Relaxed structures from a DFT study of one Al atom on free-standing monolayer 1H-MoS2 with a 21.8° tilt boundary of pentagons and heptagons, with S-S bonds

They can include metastable forms and reference structures, such as a clean host or a free molecule. Learned potentials proposed many of the starting structures, and made any amorphous part.

A slab (AlMo40S80, net moment 1 μB), relaxed in r2SCAN+rVV10:
121
Lattice="16.932 0 0 0 20.971 0 0 0 17" pbc="T T F"
S 6.635 1.046 6.107
S 15.103 1.046 6.122
S 12.661 3.063 6.148
S 5.451 9.049 6.13
S 13.922 9.046 6.133
S 5.451 11.926 6.135
S 13.921 11.929 6.139
S 6.634 19.916 6.111
S 15.103 19.92 6.127
S 9.692 1.777 6.225
S 4.193 3.065 6.155
S 7.264 4.029 6.178
S 15.735 4.02 6.197
S 1.794 5.018 6.193
S 10.256 5.02 6.178
S 4.801 6.075 6.196
S 13.271 6.072 6.197
S 7.914 7.188 6.206
S 16.384 7.181 6.219
S 2.357 8.209 6.168
S 10.824 8.21 6.161
S 8.396 10.488 6.233
S 16.865 10.488 6.241
S 2.356 12.765 6.176
S 10.824 12.764 6.169
S 7.913 13.785 6.217
S 16.383 13.792 6.229
S 4.8 14.896 6.209
S 13.27 14.9 6.209
S 1.793 15.952 6.204
S 10.255 15.951 6.191
S 7.263 16.938 6.189
S 15.733 16.948 6.209
S 4.191 17.901 6.165
S 12.66 17.904 6.159
S 9.69 19.191 6.233
S 3.722 20.968 6.173
S 12.188 20.968 6.165
S 1.226 1.78 6.261
S 1.225 19.186 6.267
Mo 10.44 0.002 7.742
Mo 4.814 1.419 7.748
Mo 13.271 1.415 7.741
Mo 7.897 2.304 7.735
Mo 10.874 3.287 7.736
Mo 5.432 4.373 7.742
Mo 13.891 4.369 7.746
Mo 8.48 5.414 7.735
Mo 2.973 6.412 7.748
Mo 11.436 6.409 7.738
Mo 6.083 7.395 7.741
Mo 14.548 7.392 7.746
Mo 0.602 8.67 7.75
Mo 9.067 8.671 7.741
Mo 3.75 9.326 7.747
Mo 12.213 9.326 7.744
Mo 6.489 10.485 7.746
Mo 12.213 11.645 7.749
Mo 9.067 12.3 7.747
Mo 8.48 15.556 7.748
Mo 10.873 17.685 7.747
Mo 7.895 18.664 7.744
Mo 13.271 19.556 7.746
Mo 1.991 0 7.762
Mo 16.352 2.308 7.766
Mo 2.422 3.299 7.753
Mo 0.019 5.41 7.753
Mo 14.955 10.485 7.75
Mo 3.749 11.644 7.751
Mo 0.601 12.3 7.756
Mo 6.082 13.575 7.751
Mo 14.548 13.579 7.756
Mo 2.972 14.558 7.76
Mo 11.435 14.562 7.751
Mo 0.018 15.561 7.765
Mo 5.431 16.597 7.754
Mo 13.89 16.602 7.758
Mo 2.421 17.671 7.764
Mo 16.352 18.663 7.774
Mo 4.813 19.551 7.753
S 9.69 1.783 9.248
S 3.742 0.003 9.337
S 12.179 0.003 9.324
S 1.225 1.784 9.282
S 4.211 3.072 9.34
S 12.65 3.065 9.332
S 7.271 4.03 9.294
S 15.723 4.038 9.315
S 1.797 5.029 9.31
S 10.253 5.019 9.293
S 4.809 6.076 9.289
S 13.262 6.073 9.288
S 7.916 7.184 9.27
S 16.38 7.185 9.28
S 2.36 8.21 9.328
S 10.822 8.205 9.32
S 8.398 10.482 9.256
S 16.862 10.483 9.264
S 2.359 12.757 9.336
S 10.822 12.762 9.328
S 7.916 13.784 9.281
S 16.38 13.784 9.29
S 4.808 14.893 9.301
S 13.262 14.897 9.301
S 1.796 15.942 9.322
S 10.253 15.952 9.306
S 7.271 16.941 9.307
S 15.723 16.935 9.327
S 4.21 17.901 9.35
S 12.65 17.91 9.342
S 1.225 19.191 9.289
S 9.689 19.194 9.254
S 6.648 1.052 9.374
S 15.088 1.065 9.42
S 5.455 9.043 9.358
S 13.917 9.043 9.36
S 5.455 11.922 9.363
S 13.917 11.923 9.365
S 6.645 19.921 9.378
S 15.088 19.91 9.424
Al 0.229 0.005 10.893

A slab (AlMo40S80, net moment 1 μB), relaxed in r2SCAN+rVV10:
121
Lattice="16.932 0 0 0 20.971 0 0 0 17" pbc="T T F"
S 6.642 1.048 6.01
S 15.123 1.031 6.032
S 5.457 9.044 6.035
S 13.923 9.046 6.039
S 5.449 11.923 6.035
S 13.919 11.931 6.043
S 6.621 19.919 6.015
S 15.101 19.903 6.018
S 3.715 0.011 6.074
S 12.194 0.006 6.075
S 1.244 1.805 6.143
S 9.702 1.782 6.133
S 4.207 3.07 6.058
S 12.679 3.055 6.067
S 7.277 4.027 6.088
S 15.746 4.021 6.101
S 1.801 5.029 6.093
S 10.268 5.014 6.092
S 4.811 6.076 6.102
S 13.278 6.068 6.107
S 7.923 7.183 6.116
S 16.386 7.184 6.121
S 2.36 8.212 6.07
S 10.83 8.205 6.071
S 8.397 10.483 6.136
S 16.864 10.486 6.143
S 2.354 12.759 6.076
S 10.818 12.763 6.071
S 7.907 13.783 6.115
S 16.383 13.789 6.134
S 4.792 14.894 6.106
S 13.257 14.9 6.112
S 1.784 15.946 6.106
S 10.242 15.954 6.09
S 7.25 16.939 6.086
S 15.726 16.937 6.125
S 4.175 17.905 6.064
S 12.645 17.9 6.055
S 9.68 19.2 6.135
S 1.213 19.203 6.178
Mo 10.441 0.008 7.648
Mo 4.82 1.42 7.65
Mo 7.906 2.299 7.645
Mo 5.441 4.374 7.648
Mo 8.49 5.41 7.647
Mo 6.09 7.395 7.648
Mo 9.07 8.669 7.649
Mo 6.49 10.485 7.649
Mo 9.06 12.298 7.648
Mo 6.076 13.574 7.649
Mo 8.467 15.558 7.646
Mo 10.857 17.688 7.648
Mo 7.882 18.663 7.644
Mo 13.263 19.54 7.646
Mo 1.98 0.046 7.66
Mo 13.295 1.408 7.661
Mo 16.386 2.301 7.662
Mo 2.428 3.305 7.655
Mo 10.886 3.283 7.65
Mo 13.906 4.367 7.655
Mo 0.027 5.415 7.654
Mo 2.98 6.417 7.651
Mo 11.446 6.404 7.65
Mo 14.553 7.392 7.653
Mo 0.605 8.67 7.653
Mo 3.752 9.326 7.651
Mo 12.217 9.326 7.651
Mo 14.955 10.488 7.654
Mo 3.747 11.639 7.652
Mo 12.211 11.647 7.651
Mo 0.603 12.295 7.66
Mo 14.545 13.583 7.66
Mo 2.97 14.551 7.661
Mo 11.422 14.564 7.651
Mo 0.025 15.549 7.673
Mo 5.418 16.599 7.651
Mo 13.865 16.603 7.66
Mo 2.406 17.666 7.666
Mo 16.346 18.657 7.677
Mo 4.798 19.555 7.653
S 3.732 0.017 9.235
S 12.183 -0.001 9.229
S 1.252 1.815 9.176
S 9.698 1.782 9.161
S 4.215 3.073 9.243
S 12.669 3.061 9.244
S 7.278 4.026 9.204
S 15.744 4.032 9.214
S 1.804 5.033 9.212
S 10.264 5.015 9.206
S 4.814 6.075 9.195
S 13.275 6.07 9.198
S 7.922 7.182 9.179
S 16.386 7.185 9.185
S 2.362 8.212 9.233
S 10.828 8.205 9.228
S 8.397 10.484 9.161
S 16.862 10.48 9.168
S 2.36 12.75 9.24
S 10.814 12.762 9.228
S 7.908 13.785 9.178
S 16.379 13.772 9.195
S 4.805 14.893 9.2
S 13.244 14.893 9.2
S 1.802 15.934 9.23
S 10.236 15.955 9.205
S 7.256 16.941 9.205
S 4.197 17.906 9.248
S 12.628 17.909 9.249
S 1.242 19.201 9.183
S 9.674 19.2 9.155
S 15.081 19.963 9.246
S 6.649 1.048 9.28
S 15.127 1.098 9.335
S 5.459 9.043 9.263
S 13.92 9.044 9.265
S 5.453 11.923 9.264
S 13.912 11.926 9.268
S 15.709 16.912 9.251
S 6.63 19.919 9.279
Al 16.456 18.654 10.99

A slab (AlMo40S80, net moment 1 μB), relaxed in r2SCAN+rVV10:
121
Lattice="16.932 0 0 0 20.971 0 0 0 17" pbc="T T F"
S 6.613 1.037 6.136
S 5.46 9.036 6.144
S 13.914 9.046 6.137
S 5.46 11.934 6.144
S 13.914 11.925 6.137
S 6.613 19.934 6.136
S 3.705 0 6.241
S 12.187 0 6.244
S 15.111 1.061 6.219
S 4.179 3.049 6.213
S 12.673 3.067 6.2
S 7.273 3.972 6.24
S 15.724 4.047 6.243
S 1.792 5.007 6.231
S 10.259 5.011 6.214
S 4.81 6.05 6.231
S 13.263 6.08 6.218
S 7.915 7.158 6.233
S 16.382 7.194 6.231
S 2.365 8.196 6.183
S 10.816 8.205 6.174
S 8.399 10.485 6.244
S 16.864 10.485 6.24
S 2.365 12.775 6.182
S 10.816 12.766 6.174
S 7.915 13.812 6.233
S 16.382 13.776 6.231
S 4.81 14.921 6.23
S 13.263 14.89 6.218
S 1.792 15.963 6.231
S 10.259 15.96 6.214
S 15.725 16.924 6.242
S 7.273 16.999 6.24
S 4.179 17.922 6.213
S 12.674 17.904 6.2
S 15.111 19.91 6.22
S 1.201 1.762 6.347
S 9.707 1.789 6.266
S 1.201 19.209 6.347
S 9.707 19.182 6.266
Mo 12.208 9.328 7.75
Mo 12.209 11.642 7.75
Mo 1.992 0 7.84
Mo 10.401 0 7.802
Mo 4.811 1.412 7.812
Mo 13.275 1.429 7.805
Mo 7.942 2.235 7.792
Mo 16.32 2.36 7.845
Mo 2.406 3.295 7.809
Mo 10.883 3.291 7.785
Mo 5.433 4.351 7.788
Mo 13.888 4.404 7.787
Mo 0.016 5.444 7.781
Mo 8.485 5.389 7.773
Mo 2.979 6.405 7.775
Mo 11.432 6.418 7.765
Mo 6.087 7.384 7.763
Mo 14.543 7.406 7.761
Mo 0.604 8.679 7.757
Mo 9.064 8.663 7.756
Mo 3.754 9.325 7.754
Mo 6.493 10.485 7.754
Mo 14.951 10.485 7.751
Mo 3.754 11.646 7.754
Mo 0.604 12.291 7.757
Mo 9.064 12.308 7.756
Mo 6.088 13.587 7.763
Mo 14.543 13.564 7.761
Mo 2.979 14.565 7.775
Mo 11.432 14.553 7.765
Mo 0.016 15.526 7.781
Mo 8.486 15.582 7.773
Mo 5.433 16.62 7.788
Mo 13.888 16.566 7.787
Mo 2.406 17.676 7.809
Mo 10.883 17.679 7.784
Mo 16.32 18.611 7.845
Mo 7.942 18.736 7.792
Mo 13.275 19.542 7.805
Mo 4.811 19.559 7.812
S 1.213 1.784 9.349
S 9.709 1.805 9.32
S 7.282 3.988 9.328
S 1.789 5.045 9.345
S 10.26 5.031 9.332
S 4.814 6.073 9.319
S 13.255 6.106 9.321
S 7.917 7.173 9.294
S 16.378 7.219 9.299
S 2.363 8.218 9.339
S 10.817 8.22 9.337
S 8.397 10.485 9.265
S 16.859 10.485 9.268
S 2.364 12.752 9.339
S 10.817 12.751 9.337
S 7.917 13.797 9.293
S 16.378 13.752 9.298
S 4.815 14.898 9.318
S 13.255 14.865 9.321
S 1.79 15.925 9.345
S 10.26 15.939 9.332
S 7.282 16.982 9.327
S 1.214 19.186 9.349
S 9.709 19.166 9.32
S 3.739 0 9.407
S 12.182 0 9.374
S 15.099 1.155 9.448
S 4.2 3.073 9.395
S 12.66 3.09 9.384
S 15.715 4.116 9.361
S 5.458 9.045 9.368
S 13.91 9.056 9.368
S 5.458 11.925 9.368
S 13.91 11.915 9.368
S 15.716 16.855 9.361
S 4.2 17.897 9.395
S 12.661 17.881 9.383
S 15.099 19.816 9.448
S 6.635 1.038 9.466
S 6.635 19.932 9.466
Al 0.009 0.001 10.864

A slab (AlMo40S80, net moment 1 μB), relaxed in r2SCAN+rVV10:
121
Lattice="16.932 0 0 0 20.971 0 0 0 17" pbc="T T F"
S 2.38 8.187 6.712
S 10.816 8.182 6.713
S 5.47 9.033 6.673
S 13.914 9.032 6.657
S 5.464 11.942 6.674
S 13.906 11.929 6.656
S 2.372 12.79 6.715
S 10.806 12.781 6.712
S 6.631 1.044 6.809
S 4.181 3.05 6.844
S 7.276 3.993 6.835
S 1.822 4.996 6.819
S 10.262 4.982 6.814
S 4.822 6.044 6.799
S 13.264 6.047 6.795
S 7.923 7.16 6.788
S 16.391 7.197 6.766
S 8.4 10.485 6.775
S 16.866 10.483 6.753
S 7.91 13.812 6.789
S 16.382 13.766 6.767
S 4.806 14.933 6.803
S 13.246 14.911 6.793
S 1.805 15.988 6.828
S 10.245 15.986 6.812
S 7.256 16.974 6.835
S 6.615 19.919 6.811
S 3.702 0.006 6.879
S 9.718 1.745 6.947
S 12.685 3.015 6.887
S 15.741 4.043 6.873
S 15.719 16.908 6.867
S 4.154 17.929 6.85
S 12.664 17.946 6.882
S 9.701 19.235 6.95
S 12.244 0 6.982
S 15.126 1.056 6.981
S 1.213 1.796 7.007
S 1.185 19.205 7.027
S 15.111 19.886 6.979
Mo 0.048 5.491 8.349
Mo 2.995 6.426 8.339
Mo 11.433 6.422 8.334
Mo 6.094 7.4 8.314
Mo 14.551 7.413 8.299
Mo 0.614 8.694 8.279
Mo 9.068 8.675 8.296
Mo 3.759 9.33 8.277
Mo 12.207 9.325 8.269
Mo 6.493 10.487 8.283
Mo 14.95 10.482 8.262
Mo 3.755 11.644 8.278
Mo 12.2 11.637 8.268
Mo 0.608 12.273 8.28
Mo 9.058 12.295 8.296
Mo 14.539 13.548 8.298
Mo 6.082 13.576 8.316
Mo 11.416 14.541 8.332
Mo 2.98 14.551 8.344
Mo 7.909 2.299 8.431
Mo 10.874 3.301 8.428
Mo 5.443 4.377 8.39
Mo 13.896 4.422 8.412
Mo 8.485 5.418 8.358
Mo 0.03 15.473 8.352
Mo 8.469 15.553 8.359
Mo 13.876 16.536 8.41
Mo 5.423 16.6 8.394
Mo 10.857 17.669 8.425
Mo 7.892 18.662 8.432
Mo 2.01 0.028 8.505
Mo 10.462 0.008 8.505
Mo 4.809 1.423 8.45
Mo 16.357 2.433 8.53
Mo 2.42 3.322 8.45
Mo 2.396 17.668 8.458
Mo 16.323 18.505 8.532
Mo 4.793 19.554 8.453
Mo 13.294 1.441 8.567
Mo 13.275 19.516 8.563
S 16.388 7.272 9.841
S 8.389 10.485 9.804
S 16.852 10.482 9.786
S 16.377 13.689 9.842
Al 16.517 20.957 9.816
S 7.28 4.06 9.949
S 1.808 5.108 9.94
S 10.25 5.075 9.93
S 4.823 6.116 9.894
S 13.258 6.154 9.894
S 7.919 7.217 9.854
S 10.822 8.247 9.879
S 2.368 8.257 9.876
S 5.454 9.063 9.903
S 13.91 9.069 9.889
S 5.448 11.91 9.904
S 13.902 11.893 9.888
S 2.36 12.717 9.877
S 10.813 12.717 9.878
S 7.908 13.754 9.855
S 13.24 14.805 9.892
S 4.808 14.859 9.897
S 1.79 15.873 9.942
S 10.235 15.894 9.927
S 9.695 1.817 9.969
S 4.225 3.11 10.02
S 12.627 3.171 10.046
S 15.76 4.249 9.966
S 15.734 16.697 9.973
S 7.264 16.908 9.953
S 12.605 17.791 10.045
S 4.202 17.871 10.025
S 9.681 19.162 9.965
S 3.761 0.01 10.06
S 12.2 -0.002 10.12
S 6.654 1.052 10.066
S 1.275 1.835 10.085
S 1.245 19.182 10.097
S 6.64 19.911 10.068
S 15.027 1.514 10.344
S 15.002 19.442 10.324

A slab (AlMo40S80, net moment 1 μB), relaxed in r2SCAN+rVV10:
121
Lattice="16.932 0 0 0 20.971 0 0 0 17" pbc="T T F"
S 15.123 1.431 6.838
S 15.12 19.538 6.839
S 3.678 0 6.924
S 12.283 0 6.932
S 6.625 1.046 6.868
S 4.203 3.078 6.902
S 12.641 3.132 6.914
S 7.275 4.022 6.937
S 15.75 4.264 6.937
S 10.244 5.044 6.936
S 1.821 5.085 6.933
S 4.824 6.082 6.945
S 13.242 6.14 6.938
S 16.382 7.29 6.947
S 2.371 8.242 6.903
S 10.799 8.232 6.901
S 5.46 9.048 6.878
S 13.891 9.067 6.873
S 5.459 11.923 6.88
S 13.89 11.905 6.874
S 2.369 12.73 6.905
S 10.797 12.74 6.903
S 13.24 14.831 6.942
S 4.822 14.889 6.948
S 1.818 15.886 6.936
S 10.243 15.928 6.939
S 15.747 16.705 6.941
S 7.272 16.947 6.938
S 12.638 17.838 6.917
S 4.2 17.892 6.903
S 6.622 19.919 6.868
S 9.713 1.769 6.989
S 1.237 1.861 6.995
S 7.912 7.189 6.955
S 8.387 10.486 6.974
S 16.844 10.486 6.967
S 16.38 13.681 6.95
S 7.91 13.782 6.957
S 1.233 19.111 6.996
S 9.71 19.205 6.992
Mo 1.928 0.001 8.497
Mo 10.508 0.003 8.498
Al 15.666 0 8.505
Mo 4.79 1.42 8.496
Mo 13.299 1.499 8.498
Mo 7.906 2.296 8.494
Mo 16.371 2.576 8.496
Mo 2.432 3.348 8.495
Mo 10.862 3.319 8.495
Mo 5.442 4.375 8.494
Mo 13.882 4.48 8.494
Mo 8.473 5.424 8.493
Mo 0.05 5.572 8.493
Mo 2.999 6.455 8.493
Mo 11.414 6.453 8.492
Mo 6.093 7.405 8.492
Mo 14.539 7.451 8.492
Mo 0.612 8.723 8.493
Mo 9.055 8.677 8.492
Mo 3.75 9.338 8.492
Mo 12.183 9.338 8.492
Mo 6.494 10.485 8.493
Mo 14.938 10.485 8.493
Mo 3.749 11.633 8.493
Mo 12.182 11.632 8.493
Mo 0.61 12.248 8.494
Mo 9.053 12.293 8.494
Mo 14.537 13.52 8.495
Mo 6.091 13.565 8.495
Mo 2.997 14.516 8.496
Mo 11.412 14.518 8.495
Mo 0.048 15.399 8.497
Mo 8.471 15.547 8.496
Mo 13.88 16.492 8.498
Mo 5.439 16.595 8.497
Mo 2.428 17.624 8.497
Mo 10.86 17.654 8.498
Mo 16.368 18.395 8.498
Mo 7.902 18.671 8.497
Mo 4.787 19.55 8.496
Mo 13.296 19.472 8.5
S 9.712 1.772 10.002
S 1.237 1.863 9.998
S 4.824 6.083 10.041
S 13.242 6.142 10.047
S 7.912 7.19 10.03
S 16.382 7.291 10.037
S 8.387 10.485 10.012
S 16.843 10.485 10.019
S 16.38 13.679 10.04
S 7.91 13.78 10.033
S 4.822 14.887 10.043
S 1.235 19.111 9.998
S 9.709 19.205 10.003
S 3.679 0.001 10.069
S 12.282 0.002 10.066
S 6.626 1.048 10.123
S 4.204 3.079 10.088
S 12.64 3.136 10.077
S 7.275 4.023 10.051
S 15.75 4.268 10.051
S 10.244 5.046 10.051
S 1.821 5.087 10.054
S 2.371 8.242 10.081
S 10.799 8.232 10.083
S 5.46 9.048 10.107
S 13.89 9.066 10.111
S 5.458 11.921 10.108
S 13.889 11.903 10.113
S 2.37 12.728 10.083
S 10.798 12.737 10.085
S 13.24 14.829 10.05
S 1.818 15.884 10.057
S 10.242 15.926 10.053
S 15.747 16.703 10.054
S 7.272 16.945 10.055
S 12.637 17.836 10.08
S 4.2 17.892 10.09
S 6.622 19.92 10.124
S 15.121 1.437 10.162
S 15.119 19.534 10.162

A slab (AlMo40S80, net moment 1 μB), relaxed in r2SCAN+rVV10:
121
Lattice="16.932 0 0 0 20.971 0 0 0 17" pbc="T T F"
S 15.012 1.519 6.658
S 15.018 19.45 6.661
S 6.647 1.053 6.923
S 1.257 1.802 6.895
S 12.614 3.175 6.943
S 1.262 19.152 6.905
S 6.648 19.912 6.927
S 3.762 20.966 6.932
S 12.199 20.969 6.874
S 9.688 1.811 7.023
S 4.212 3.102 6.964
S 7.271 4.06 7.037
S 15.745 4.264 7.017
S 1.798 5.102 7.046
S 15.749 16.712 7.031
S 7.273 16.908 7.048
S 12.618 17.795 6.953
S 4.216 17.862 6.975
S 9.689 19.156 7.029
S 10.242 5.077 7.06
S 4.815 6.114 7.092
S 13.247 6.162 7.095
S 7.913 7.218 7.135
S 16.382 7.279 7.148
S 2.364 8.256 7.114
S 10.817 8.253 7.113
S 5.451 9.064 7.088
S 13.906 9.077 7.104
S 5.452 11.91 7.094
S 13.907 11.9 7.11
S 2.365 12.716 7.123
S 10.819 12.722 7.121
S 7.914 13.754 7.146
S 13.25 14.812 7.107
S 4.817 14.856 7.105
S 1.8 15.866 7.058
S 10.244 15.895 7.071
Al 16.522 0.002 7.17
S 8.39 10.488 7.192
S 16.853 10.488 7.209
S 16.383 13.696 7.158
Mo 13.283 1.449 8.425
Mo 13.287 19.524 8.43
Mo 10.462 0 8.488
Mo 4.8 1.419 8.537
Mo 16.336 2.452 8.457
Mo 2.406 3.309 8.531
Mo 2.41 17.657 8.544
Mo 16.343 18.526 8.466
Mo 4.802 19.549 8.543
Mo 2.01 20.964 8.487
Mo 7.9 2.303 8.557
Mo 10.864 3.302 8.562
Mo 5.432 4.372 8.594
Mo 13.884 4.43 8.576
Mo 8.475 5.418 8.63
Mo 0.038 5.494 8.637
Mo 2.987 6.421 8.646
Mo 0.041 15.478 8.65
Mo 8.478 15.553 8.642
Mo 13.888 16.544 8.589
Mo 5.435 16.596 8.607
Mo 10.867 17.67 8.572
Mo 7.901 18.666 8.565
Mo 11.423 6.427 8.656
Mo 6.087 7.396 8.674
Mo 14.544 7.419 8.691
Mo 0.611 8.696 8.712
Mo 9.062 8.675 8.696
Mo 3.756 9.327 8.715
Mo 12.203 9.33 8.724
Mo 6.493 10.485 8.712
Mo 14.95 10.486 8.733
Mo 3.757 11.642 8.72
Mo 12.205 11.642 8.729
Mo 0.611 12.275 8.719
Mo 9.064 12.295 8.703
Mo 6.089 13.573 8.684
Mo 14.546 13.554 8.701
Mo 2.989 14.547 8.658
Mo 11.426 14.546 8.667
S 12.244 0.003 10.011
S 15.117 1.076 10.01
S 9.708 1.742 10.041
S 1.196 1.779 9.969
S 1.203 19.188 9.98
S 9.71 19.233 10.048
S 15.12 19.905 10.015
S 3.703 0.001 10.114
S 4.165 3.045 10.139
S 12.673 3.023 10.105
S 15.728 4.056 10.118
S 15.733 16.921 10.128
S 12.677 17.954 10.114
S 6.623 1.05 10.18
S 7.263 3.994 10.152
S 1.812 4.986 10.162
S 10.252 4.984 10.175
S 4.813 6.038 10.187
S 13.254 6.054 10.195
S 7.915 7.157 10.201
S 16.386 7.2 10.222
S 8.4 10.483 10.221
S 16.867 10.483 10.242
S 7.918 13.811 10.211
S 16.388 13.77 10.233
S 4.816 14.929 10.199
S 13.257 14.919 10.206
S 1.816 15.981 10.176
S 10.255 15.989 10.187
S 7.267 16.977 10.164
S 4.17 17.926 10.151
S 6.624 19.924 10.185
S 2.376 8.18 10.277
S 10.81 8.185 10.278
S 5.467 9.027 10.318
S 13.91 9.035 10.336
S 5.468 11.937 10.324
S 13.912 11.933 10.342
S 2.377 12.785 10.285
S 10.812 12.784 10.286
